Relaxed structures from a DFT study of AlMe3 adsorbed on bare bixbyite Y2O3(111)

They can include metastable forms and reference structures, such as a clean host or a free molecule. Learned potentials proposed many of the starting structures, and made any amorphous part.

A slab (AlC3H9O72Y48), relaxed in r2SCAN+rVV10 with the first 40 atoms held:
133
Lattice="14.9658 0 0 -7.4829 12.9608 0 0 0 29" pbc="T T F"
O -0.028 6.558 5
O -1.793 9.699 5
O 1.81 9.658 5.001
O 3.585 6.307 5.317
O -3.818 6.697 5.316
O 0.222 12.912 5.317
O 9.199 3.11 5.449
O 7.665 6.412 5.45
O 10.955 0.029 5.457
O 5.573 3.434 5.451
O 2.027 3.454 5.459
O 9.457 9.473 5.458
Y 7.277 2.026 5.811
Y 9.565 5.29 5.811
Y 5.596 5.64 5.811
Y -0.003 8.639 5.75
Y -1.866 5.791 5.893
Y 3.393 8.45 5.894
Y -1.538 11.675 5.894
Y 11.103 2.109 6.04
Y 3.754 2.286 6.041
Y 1.62 5.535 6.039
Y 7.582 8.562 6.041
Y -3.504 8.785 6.039
Y 1.873 11.597 6.039
Y 0.318 2.337 6.259
Y -5.621 11.512 6.259
Y 5.294 12.068 6.259
O 1.976 0.774 6.368
O 13.301 1.325 6.368
O 7.161 10.857 6.368
O 5.379 0.816 6.641
O 11.563 4.25 6.64
O 5.496 7.889 6.642
O -0.355 4.382 6.806
O 3.86 10.463 6.805
O -3.515 11.072 6.805
O -1.696 7.598 7.076
O 1.743 7.694 7.076
O -0.058 10.624 7.076
O 7.556 2.284 7.975
O 5.683 5.274 7.978
O 9.211 5.4 7.978
O 10.999 1.9 8.213
O 3.625 2.484 8.212
O 7.816 8.575 8.215
O 0.291 2.111 8.439
O 2.011 5.131 8.358
O -4.049 8.653 8.355
O -5.808 11.65 8.44
O 2.037 12.138 8.359
O 5.5 12.153 8.441
Y 2.135 0.878 8.838
Y 5.578 1.338 8.807
Y 13.135 1.411 8.835
Y 11.017 4.162 8.809
Y 5.849 7.45 8.815
Y 7.168 10.667 8.826
Y 0.005 4.323 9.022
Y 7.485 4.317 9.016
Y -3.746 10.796 9.016
Y 3.726 10.793 9.023
Y 9.111 1.183 9.223
Y 3.952 4.476 9.213
Y 1.836 7.237 9.211
Y 9.387 7.298 9.224
Y -2.135 7.76 9.201
Y 0.299 10.934 9.198
O -0.292 6.525 9.604
O 1.964 9.455 9.595
O -1.696 9.947 9.591
O -2.007 3.508 9.679
O 5.441 9.461 9.69
O -3.442 12.943 9.676
O 7.143 0.077 9.817
O 11.337 6.154 9.821
O 3.973 6.733 9.841
O 5.757 3.232 10.05
O 7.416 6.356 10.049
O 9.286 3.362 10.056
O 13.212 0.937 10.96
O 1.691 1.045 10.965
O 7.532 10.969 10.96
O 0.364 4.261 11.239
O -3.977 10.523 11.23
O 3.619 11.093 11.263
O 9.475 0.736 11.389
O 3.399 4.363 11.38
O 9.584 7.822 11.396
O 1.679 7.34 11.614
O 0.296 10.756 11.601
O -1.971 7.864 11.668
Y -0.306 6.308 11.786
Y 2.119 9.555 11.806
Y -1.871 10.086 11.774
Y 7.382 0.073 11.989
Y -1.623 3.105 11.995
Y 3.819 6.429 12.022
Y 11.215 6.354 11.994
Y 5.635 10.025 11.973
Y -3.982 12.812 11.993
Y 11.566 0.183 12.148
Y 9.02 9.919 12.145
Y 1.863 2.846 12.166
Y 9.374 2.996 12.223
Y 5.41 3.327 12.217
Y 7.688 6.604 12.213
Y 0.005 0.005 12.284
O 5.772 5.511 12.543
O 7.307 2.222 12.579
O -2.023 5.186 12.566
O 9.394 5.201 12.577
O -1.976 12.126 12.568
O 3.82 1.934 12.714
O 11.382 2.323 12.718
O 4.024 8.6 12.726
O 7.241 8.681 12.701
O 0.018 2.076 13.036
O -5.695 11.896 13.029
O 5.68 11.932 13.024
H 0.811 9.004 14.039
H 2.242 6.002 14.076
H 1.702 10.504 14.337
Al 3.498 8.421 14.44
C 1.709 9.418 14.528
H 3.928 5.736 14.603
C 3.077 6.432 14.658
H 5.049 10.172 15.511
H 1.478 9.35 15.597
H 2.736 6.35 15.696
H 5.75 8.573 15.661
C 4.805 9.123 15.718
H 4.468 9.075 16.758
